Relaxed structures from a DFT study of SiH3Cl adsorbed on Si-terminated C54-TiSi2(111)

They can include metastable forms and reference structures, such as a clean host or a free molecule. Learned potentials proposed many of the starting structures, and made any amorphous part.

A slab (ClH3Si49Ti24), relaxed in rev-vdW-DF2 with the first 30 atoms held:
77
Lattice="11.8869 0 0 -3.2621 11.4608 0 0 0 25" pbc="T T F"
Si 0.07 2.651 6
Si 6.014 2.651 6
Si 2.945 6.471 6
Si 8.889 6.471 6
Si -0.123 10.292 6
Si 5.82 10.292 6
Si 3.042 1.896 6.934
Si 8.986 1.896 6.934
Si -0.026 5.716 6.934
Si 5.917 5.716 6.934
Si 2.849 9.536 6.934
Si 8.792 9.536 6.934
Ti 5.072 0.384 7.256
Ti 11.016 0.384 7.256
Ti 2.004 4.204 7.256
Ti 7.947 4.204 7.256
Ti -1.065 8.024 7.256
Ti 4.879 8.024 7.256
Ti -0.968 3.448 8.19
Ti 4.975 3.448 8.19
Ti 1.907 7.269 8.19
Ti 7.85 7.269 8.19
Ti -1.162 11.089 8.19
Ti 4.782 11.089 8.19
Si 1.062 1.936 8.512
Si 7.005 1.936 8.512
Si 3.937 5.757 8.512
Si 9.88 5.757 8.512
Si 0.868 9.577 8.512
Si 6.812 9.577 8.512
Si -2.16 8.872 9.437
Si 3.992 1.21 9.458
Si 9.938 1.211 9.459
Si 0.929 5.03 9.46
Si 6.865 5.027 9.457
Si 3.805 8.857 9.453
Si 8.856 3.448 9.727
Si 2.926 3.458 9.742
Si -0.171 7.276 9.726
Si 5.803 7.279 9.736
Si 2.725 11.096 9.726
Si 8.672 11.107 9.737
Si -0.042 2.69 10.544
Si 5.887 2.701 10.545
Si 2.868 6.544 10.524
Si 8.778 6.547 10.517
Si -0.258 10.327 10.526
Si 5.694 10.345 10.543
Ti 1.993 1.173 11.142
Ti 7.934 1.185 11.121
Ti -1.095 4.985 11.108
Ti 4.872 5.008 11.147
Ti 1.81 8.835 11.133
Ti 7.729 8.829 11.126
Ti 10.873 0.442 11.9
Ti 4.939 0.454 11.89
Ti 1.868 4.263 11.907
Ti 7.795 4.255 11.9
Ti 4.732 8.1 11.888
Ti -1.186 8.078 11.967
Si 9.751 2.739 12.249
Si 0.741 6.533 12.177
Si 3.816 2.746 12.262
Si 6.684 6.585 12.278
Si -2.326 10.375 12.258
Si 3.624 10.402 12.271
Si 9.007 6.363 12.844
Si 0.193 2.628 12.906
Si 6.148 2.602 12.911
Si 3.054 6.448 12.895
Si 5.961 10.244 12.903
Si 0.018 10.297 12.887
H -0.202 7.416 13.382
Si -1.564 7.996 14.62
H 9.079 8.703 15.069
H -1.469 6.706 15.379
Cl -0.045 9.157 15.625

A slab (ClH3Si49Ti24), relaxed in rev-vdW-DF2 with the first 30 atoms held:
77
Lattice="11.8869 0 0 -3.2621 11.4608 0 0 0 25" pbc="T T F"
Si 0.07 2.651 6
Si 6.014 2.651 6
Si 2.945 6.471 6
Si 8.889 6.471 6
Si -0.123 10.292 6
Si 5.82 10.292 6
Si 3.042 1.896 6.934
Si 8.986 1.896 6.934
Si -0.026 5.716 6.934
Si 5.917 5.716 6.934
Si 2.849 9.536 6.934
Si 8.792 9.536 6.934
Ti 5.072 0.384 7.256
Ti 11.016 0.384 7.256
Ti 2.004 4.204 7.256
Ti 7.947 4.204 7.256
Ti -1.065 8.024 7.256
Ti 4.879 8.024 7.256
Ti -0.968 3.448 8.19
Ti 4.975 3.448 8.19
Ti 1.907 7.269 8.19
Ti 7.85 7.269 8.19
Ti -1.162 11.089 8.19
Ti 4.782 11.089 8.19
Si 1.062 1.936 8.512
Si 7.005 1.936 8.512
Si 3.937 5.757 8.512
Si 9.88 5.757 8.512
Si 0.868 9.577 8.512
Si 6.812 9.577 8.512
Si 3.998 1.211 9.459
Si 9.94 1.211 9.458
Si 0.929 5.031 9.457
Si 6.872 5.031 9.458
Si -2.14 8.852 9.458
Si 3.804 8.851 9.458
Si 2.92 3.453 9.735
Si 8.864 3.453 9.735
Si -0.148 7.272 9.735
Si 5.795 7.273 9.736
Si 2.727 11.093 9.735
Si 8.67 11.094 9.736
Si -0.05 2.701 10.537
Si 5.895 2.703 10.539
Si 2.826 6.523 10.539
Si 8.768 6.525 10.537
Si -0.244 10.342 10.537
Si 5.7 10.343 10.539
Ti 1.992 1.184 11.13
Ti 7.936 1.184 11.128
Ti -1.077 5.003 11.125
Ti 4.868 5.005 11.129
Ti 1.798 8.825 11.128
Ti 7.741 8.826 11.127
Ti 4.927 0.451 11.899
Ti 10.867 0.451 11.9
Ti 1.857 4.271 11.899
Ti 7.799 4.27 11.899
Ti -1.214 8.092 11.898
Ti 4.731 8.09 11.9
Si 3.807 2.752 12.262
Si 9.749 2.753 12.265
Si 0.737 6.572 12.253
Si 6.684 6.573 12.263
Si -2.333 10.393 12.266
Si 3.613 10.392 12.264
Si 0.196 2.615 12.896
Si 6.142 2.608 12.898
Si 3.071 6.428 12.899
Si 9.023 6.418 12.897
Si 5.949 10.248 12.898
Si 0.002 10.255 12.894
H -1.031 8.134 15.541
H 1.279 7.326 15.579
Cl -0.752 5.25 15.76
Si -0.082 7.171 16.162
H -0.045 7.34 17.639

A slab (ClH3Si49Ti24), relaxed in rev-vdW-DF2 with the first 30 atoms held:
77
Lattice="11.8869 0 0 -3.2621 11.4608 0 0 0 25" pbc="T T F"
Si 0.07 2.651 6
Si 6.014 2.651 6
Si 2.945 6.471 6
Si 8.889 6.471 6
Si -0.123 10.292 6
Si 5.82 10.292 6
Si 3.042 1.896 6.934
Si 8.986 1.896 6.934
Si -0.026 5.716 6.934
Si 5.917 5.716 6.934
Si 2.849 9.536 6.934
Si 8.792 9.536 6.934
Ti 5.072 0.384 7.256
Ti 11.016 0.384 7.256
Ti 2.004 4.204 7.256
Ti 7.947 4.204 7.256
Ti -1.065 8.024 7.256
Ti 4.879 8.024 7.256
Ti -0.968 3.448 8.19
Ti 4.975 3.448 8.19
Ti 1.907 7.269 8.19
Ti 7.85 7.269 8.19
Ti -1.162 11.089 8.19
Ti 4.782 11.089 8.19
Si 1.062 1.936 8.512
Si 7.005 1.936 8.512
Si 3.937 5.757 8.512
Si 9.88 5.757 8.512
Si 0.868 9.577 8.512
Si 6.812 9.577 8.512
Si 0.919 5.055 9.448
Si 3.998 1.21 9.455
Si 9.931 1.202 9.452
Si 6.875 5.031 9.45
Si 3.8 8.846 9.458
Si -2.147 8.853 9.455
Si 2.909 3.455 9.74
Si 8.868 3.452 9.725
Si -0.151 7.284 9.728
Si 5.795 7.271 9.73
Si 2.732 11.093 9.738
Si 8.661 11.095 9.723
Si 5.919 2.702 10.522
Si 2.829 6.501 10.539
Si 8.753 6.529 10.535
Si -0.238 10.33 10.541
Si -0.043 2.745 10.552
Si 5.685 10.334 10.55
Ti 1.985 1.175 11.105
Ti 7.943 1.188 11.144
Ti -1.107 5.026 11.101
Ti 4.891 4.998 11.114
Ti 1.795 8.815 11.134
Ti 7.733 8.823 11.123
Ti 4.937 0.443 11.9
Ti 10.857 0.41 11.906
Ti 7.822 4.269 11.887
Ti -1.215 8.088 11.891
Ti 4.743 8.087 11.891
Ti 1.876 4.256 11.977
Si 3.787 2.721 12.237
Si 9.815 2.768 12.237
Si 0.716 6.567 12.248
Si -2.324 10.373 12.236
Si 6.678 6.563 12.278
Si 3.623 10.383 12.264
Si 0.29 2.365 12.869
Si 6.116 2.64 12.883
Si 9.019 6.433 12.892
Si 3.057 6.475 12.895
Si 5.955 10.227 12.919
Si -0.002 10.274 12.905
H 0.927 3.729 13.53
Si 2.855 4.088 14.505
H 4.287 4.384 14.84
Cl 2.516 2.166 15.391
H 2.033 4.956 15.411

A slab (ClH3Si49Ti24), relaxed in rev-vdW-DF2 with the first 30 atoms held:
77
Lattice="11.8869 0 0 -3.2621 11.4608 0 0 0 25" pbc="T T F"
Si 0.07 2.651 6
Si 6.014 2.651 6
Si 2.945 6.471 6
Si 8.889 6.471 6
Si -0.123 10.292 6
Si 5.82 10.292 6
Si 3.042 1.896 6.934
Si 8.986 1.896 6.934
Si -0.026 5.716 6.934
Si 5.917 5.716 6.934
Si 2.849 9.536 6.934
Si 8.792 9.536 6.934
Ti 5.072 0.384 7.256
Ti 11.016 0.384 7.256
Ti 2.004 4.204 7.256
Ti 7.947 4.204 7.256
Ti -1.065 8.024 7.256
Ti 4.879 8.024 7.256
Ti -0.968 3.448 8.19
Ti 4.975 3.448 8.19
Ti 1.907 7.269 8.19
Ti 7.85 7.269 8.19
Ti -1.162 11.089 8.19
Ti 4.782 11.089 8.19
Si 1.062 1.936 8.512
Si 7.005 1.936 8.512
Si 3.937 5.757 8.512
Si 9.88 5.757 8.512
Si 0.868 9.577 8.512
Si 6.812 9.577 8.512
Si 3.998 1.211 9.458
Si 9.941 1.211 9.459
Si 0.928 5.031 9.457
Si 6.872 5.031 9.459
Si -2.14 8.851 9.459
Si 3.804 8.852 9.458
Si 2.92 3.453 9.735
Si 8.863 3.452 9.735
Si -0.148 7.273 9.735
Si 5.795 7.273 9.735
Si 2.727 11.093 9.736
Si 8.67 11.093 9.736
Si -0.049 2.703 10.539
Si 5.894 2.703 10.539
Si 2.826 6.522 10.537
Si 8.769 6.523 10.536
Si -0.244 10.344 10.537
Si 5.7 10.343 10.539
Ti 1.992 1.185 11.127
Ti 7.936 1.184 11.128
Ti -1.077 5.004 11.127
Ti 4.867 5.004 11.127
Ti 1.799 8.824 11.125
Ti 7.742 8.825 11.13
Ti 4.924 0.451 11.898
Ti 10.869 0.45 11.901
Ti 1.857 4.271 11.899
Ti 7.799 4.269 11.899
Ti -1.212 8.091 11.898
Ti 4.731 8.091 11.899
Si 3.806 2.752 12.263
Si 9.75 2.752 12.263
Si 0.738 6.573 12.253
Si 6.679 6.572 12.262
Si -2.328 10.393 12.264
Si 3.61 10.392 12.266
Si 0.198 2.611 12.899
Si 6.142 2.607 12.898
Si 3.071 6.433 12.896
Si 9.014 6.427 12.892
Si 0.011 10.246 12.897
Si 5.946 10.25 12.898
H 0.384 6.071 15.496
H -1.089 8.024 15.549
Cl 1.743 8.627 15.784
Si 0.118 7.386 16.139
H -0.025 7.237 17.612

A slab (ClH3Si49Ti24), relaxed in rev-vdW-DF2 with the first 30 atoms held:
77
Lattice="11.8869 0 0 -3.2621 11.4608 0 0 0 25" pbc="T T F"
Si 0.07 2.651 6
Si 6.014 2.651 6
Si 2.945 6.471 6
Si 8.889 6.471 6
Si -0.123 10.292 6
Si 5.82 10.292 6
Si 3.042 1.896 6.934
Si 8.986 1.896 6.934
Si -0.026 5.716 6.934
Si 5.917 5.716 6.934
Si 2.849 9.536 6.934
Si 8.792 9.536 6.934
Ti 5.072 0.384 7.256
Ti 11.016 0.384 7.256
Ti 2.004 4.204 7.256
Ti 7.947 4.204 7.256
Ti -1.065 8.024 7.256
Ti 4.879 8.024 7.256
Ti -0.968 3.448 8.19
Ti 4.975 3.448 8.19
Ti 1.907 7.269 8.19
Ti 7.85 7.269 8.19
Ti -1.162 11.089 8.19
Ti 4.782 11.089 8.19
Si 1.062 1.936 8.512
Si 7.005 1.936 8.512
Si 3.937 5.757 8.512
Si 9.88 5.757 8.512
Si 0.868 9.577 8.512
Si 6.812 9.577 8.512
Si 0.917 5.055 9.45
Si 3.995 1.21 9.454
Si 9.929 1.201 9.454
Si 6.873 5.033 9.451
Si -2.147 8.852 9.455
Si 3.801 8.85 9.456
Si 2.911 3.457 9.743
Si 8.867 3.453 9.728
Si -0.15 7.284 9.731
Si 5.795 7.274 9.729
Si 2.729 11.094 9.737
Si 8.661 11.093 9.725
Si -0.044 2.736 10.53
Si 5.915 2.705 10.527
Si 2.831 6.512 10.533
Si 8.755 6.524 10.536
Si -0.241 10.331 10.543
Si 5.686 10.335 10.547
Ti 1.981 1.173 11.108
Ti 7.938 1.186 11.144
Ti -1.1 5.018 11.122
Ti 4.886 5.003 11.11
Ti 1.795 8.818 11.131
Ti 7.734 8.824 11.123
Ti 4.935 0.438 11.9
Ti 10.864 0.42 11.906
Ti 7.805 4.272 11.887
Ti -1.218 8.088 11.89
Ti 4.738 8.089 11.889
Ti 1.89 4.268 11.991
Si 3.799 2.715 12.214
Si 9.78 2.77 12.25
Si 0.716 6.573 12.249
Si -2.325 10.375 12.239
Si 6.671 6.566 12.284
Si 3.621 10.383 12.267
Si 0.224 2.461 12.84
Si 6.122 2.627 12.891
Si 9.009 6.437 12.894
Si 3.048 6.487 12.892
Si 5.954 10.235 12.914
Si 0.001 10.264 12.907
H 1.124 3.663 13.595
Si 2.941 4.088 14.491
H 4.33 4.594 14.753
H 2.861 2.721 15.114
Cl 1.764 5.252 15.829
